Relaxed structures: Pd2Te3

Films of Pd2Te3 with (11-20) faces were cut to different thicknesses. Each has the bulk's composition, and bare surfaces. The in-plane lattice was held at the bulk's, and all atoms relaxed.

The (11-20) surface of Pd2Te3 (R-3m), 4.0 Å film, relaxed in r2SCAN:
20
Lattice="17.0944 0.0643 0 -0.9896 6.9589 0 0 0 15.0165" pbc="T T F"
Te 9.125 1.489 5.757
Te 6.979 5.534 5.757
Te 15.759 1.22 6.761
Te 4.447 2.774 6.81
Te 11.657 4.249 6.81
Te 0.345 5.803 6.761
Pd 7.029 0.563 7.101
Pd 9.076 6.46 7.101
Pd 13.705 2.734 7.329
Pd 2.399 4.289 7.329
Pd 2.894 0.81 7.687
Pd 13.211 6.214 7.687
Pd 9.571 2.981 7.916
Pd 6.534 4.042 7.916
Te 12.152 0.77 8.206
Te 3.953 6.253 8.206
Te 0.84 2.324 8.256
Te 15.265 4.699 8.256
Te 7.474 2.055 9.259
Te 8.631 4.969 9.259

The (11-20) surface of Pd2Te3 (R-3m), 4.0 Å film, relaxed in PBEsol:
20
Lattice="16.5507 0.003 0 -0.9829 6.912 0 0 0 15.0165" pbc="T T F"
Te 8.86 1.54 5.808
Te 6.708 5.375 5.808
Te 15.246 1.149 6.757
Te 4.384 2.615 6.814
Te 11.184 4.3 6.814
Te 0.322 5.766 6.757
Pd 6.753 0.55 6.993
Pd 8.815 6.365 6.993
Pd 13.231 2.731 7.253
Pd 2.337 4.184 7.253
Pd 2.829 0.728 7.764
Pd 12.739 6.187 7.764
Pd 9.307 2.909 8.023
Pd 6.261 4.006 8.023
Te 11.675 0.844 8.202
Te 3.893 6.071 8.202
Te 0.813 2.31 8.26
Te 14.754 4.605 8.26
Te 7.199 1.919 9.208
Te 8.369 4.996 9.208

The (11-20) surface of Pd2Te3 (R-3m), 6.0 Å film, relaxed in r2SCAN:
30
Lattice="17.0944 0.0643 0 -0.9896 6.9589 0 0 0 17.0329" pbc="T T F"
Te 10.003 0.185 5.92
Te 6.102 6.838 5.92
Te 3.335 1.52 6.26
Te 12.77 5.503 6.26
Te 15.463 1.05 6.427
Te 0.641 5.973 6.427
Pd 13.947 3.232 6.901
Pd 2.157 3.791 6.901
Pd 8.301 1.966 7.041
Pd 7.804 5.058 7.041
Pd 10.267 0.296 8.516
Pd 2.531 0.353 8.516
Te 12.529 1.654 8.516
Te 0.621 2.36 8.516
Te 6.442 3.244 8.516
Te 9.663 3.78 8.516
Te 15.484 4.664 8.516
Te 3.575 5.37 8.516
Pd 5.838 6.728 8.516
Pd 13.573 6.67 8.516
Pd 8.301 1.966 9.991
Pd 7.804 5.058 9.991
Pd 13.947 3.232 10.132
Pd 2.157 3.791 10.132
Te 15.463 1.05 10.606
Te 0.641 5.973 10.606
Te 3.335 1.52 10.773
Te 12.77 5.503 10.773
Te 10.003 0.185 11.113
Te 6.102 6.838 11.113

The (11-20) surface of Pd2Te3 (R-3m), 6.0 Å film, relaxed in PBEsol:
30
Lattice="16.5507 0.003 0 -0.9829 6.912 0 0 0 17.0329" pbc="T T F"
Te 9.737 0.115 5.93
Te 5.831 6.8 5.93
Te 3.322 1.552 6.335
Te 12.245 5.363 6.335
Te 15.023 1.01 6.474
Te 0.545 5.905 6.474
Pd 13.461 3.128 6.899
Pd 2.107 3.787 6.899
Pd 8.067 1.938 7.041
Pd 7.501 4.977 7.041
Pd 9.864 0.217 8.516
Pd 2.454 0.351 8.516
Te 12.117 1.545 8.516
Te 0.605 2.323 8.516
Te 6.189 3.148 8.516
Te 9.379 3.767 8.516
Te 14.962 4.592 8.516
Te 3.45 5.369 8.516
Pd 13.113 6.563 8.516
Pd 5.704 6.698 8.516
Pd 8.067 1.938 9.992
Pd 7.501 4.977 9.992
Pd 13.461 3.128 10.134
Pd 2.107 3.787 10.134
Te 15.023 1.01 10.559
Te 0.545 5.905 10.559
Te 3.322 1.552 10.698
Te 12.245 5.363 10.698
Te 9.737 0.115 11.102
Te 5.831 6.8 11.102

The (11-20) surface of Pd2Te3 (R-3m), 8.1 Å film, relaxed in r2SCAN:
40
Lattice="17.0944 0.0643 0 -0.9896 6.9589 0 0 0 19.0494" pbc="T T F"
Te 15.304 1.061 6.315
Te 0.801 5.963 6.315
Te 3.473 1.424 6.355
Te 12.632 5.599 6.355
Te 10.15 0.176 6.685
Pd 13.965 3.275 6.692
Pd 2.14 3.749 6.692
Te 5.955 6.847 6.685
Pd 8.449 2.1 7.051
Pd 7.656 4.923 7.051
Te 6.052 2.97 7.846
Te 10.053 4.053 7.846
Te 12.759 1.895 8.529
Te 3.346 5.128 8.529
Pd 2.589 0.224 8.595
Te 0.816 2.272 8.586
Te 15.289 4.751 8.586
Pd 13.516 6.799 8.595
Pd 7.312 0.817 9.139
Pd 8.792 6.207 9.139
Pd 9.287 2.727 9.91
Pd 6.818 4.296 9.91
Te 15.783 1.272 10.464
Te 3.84 1.649 10.52
Pd 14.011 3.32 10.454
Pd 2.094 3.704 10.454
Te 12.264 5.375 10.52
Te 0.321 5.751 10.464
Te 10.548 0.573 11.204
Te 5.557 6.45 11.204
Pd 8.15 1.443 11.999
Pd 7.955 5.58 11.999
Pd 2.635 0.269 12.358
Te 6.45 3.368 12.365
Te 9.655 3.655 12.365
Pd 13.47 6.754 12.358
Te 13.127 2.119 12.694
Te 1.295 2.483 12.735
Te 14.809 4.54 12.735
Te 2.978 4.904 12.694

The (11-20) surface of Pd2Te3 (R-3m), 8.1 Å film, relaxed in PBEsol:
40
Lattice="16.5507 0.003 0 -0.9829 6.912 0 0 0 19.0494" pbc="T T F"
Te 14.889 1.034 6.414
Te 3.392 1.42 6.39
Te 12.176 5.495 6.39
Te 0.678 5.881 6.414
Te 9.903 0.162 6.748
Pd 13.467 3.182 6.714
Pd 2.101 3.733 6.714
Te 5.665 6.753 6.748
Pd 8.169 2.056 7.053
Pd 7.399 4.859 7.053
Te 5.803 2.924 7.844
Te 9.764 3.991 7.844
Pd 2.512 0.251 8.607
Te 12.287 1.775 8.559
Te 0.769 2.299 8.563
Te 14.799 4.616 8.563
Te 3.281 5.14 8.559
Pd 13.055 6.664 8.607
Pd 7.063 0.791 9.162
Pd 8.505 6.124 9.162
Pd 8.997 2.668 9.888
Pd 6.571 4.247 9.888
Pd 13.547 3.208 10.442
Pd 2.021 3.707 10.442
Te 15.29 1.16 10.486
Te 3.773 1.684 10.491
Te 11.795 5.231 10.491
Te 0.278 5.755 10.486
Te 10.256 0.535 11.205
Te 5.312 6.38 11.205
Pd 7.89 1.403 11.996
Pd 7.678 5.512 11.996
Pd 2.592 0.277 12.336
Te 6.157 3.297 12.301
Te 9.411 3.618 12.301
Pd 12.975 6.638 12.336
Te 1.17 2.425 12.636
Te 14.398 4.49 12.636
Te 12.667 2.039 12.66
Te 2.901 4.876 12.66

The (11-20) surface of Pd2Te3 (R-3m), 8.1 Å film, relaxed in r2SCAN+rVV10:
40
Lattice="16.8565 0.0407 0 -0.9853 6.9289 0 0 0 19.0494" pbc="T T F"
Te 15.13 1.031 6.337
Te 0.741 5.939 6.337
Te 3.437 1.43 6.364
Te 12.434 5.54 6.364
Te 10.05 0.182 6.702
Pd 13.757 3.217 6.696
Pd 2.114 3.752 6.696
Te 5.821 6.787 6.702
Pd 8.322 2.078 7.043
Pd 7.549 4.892 7.043
Te 5.942 2.952 7.849
Te 9.929 4.018 7.849
Te 12.55 1.84 8.536
Te 3.321 5.129 8.536
Pd 2.555 0.241 8.598
Te 0.79 2.285 8.58
Te 15.081 4.685 8.58
Pd 13.317 6.729 8.598
Pd 7.21 0.803 9.14
Pd 8.661 6.166 9.14
Pd 9.154 2.702 9.91
Pd 6.717 4.268 9.91
Te 15.574 1.22 10.469
Te 3.814 1.665 10.513
Pd 13.809 3.264 10.451
Pd 2.062 3.705 10.451
Te 12.057 5.305 10.513
Te 0.297 5.749 10.469
Te 10.422 0.553 11.2
Te 5.45 6.416 11.2
Pd 8.042 1.427 12.006
Pd 7.829 5.542 12.006
Te 6.313 3.323 12.348
Te 9.558 3.647 12.348
Pd 2.607 0.288 12.353
Pd 13.265 6.682 12.353
Te 12.927 2.075 12.686
Te 1.233 2.475 12.712
Te 14.638 4.495 12.712
Te 2.944 4.894 12.686
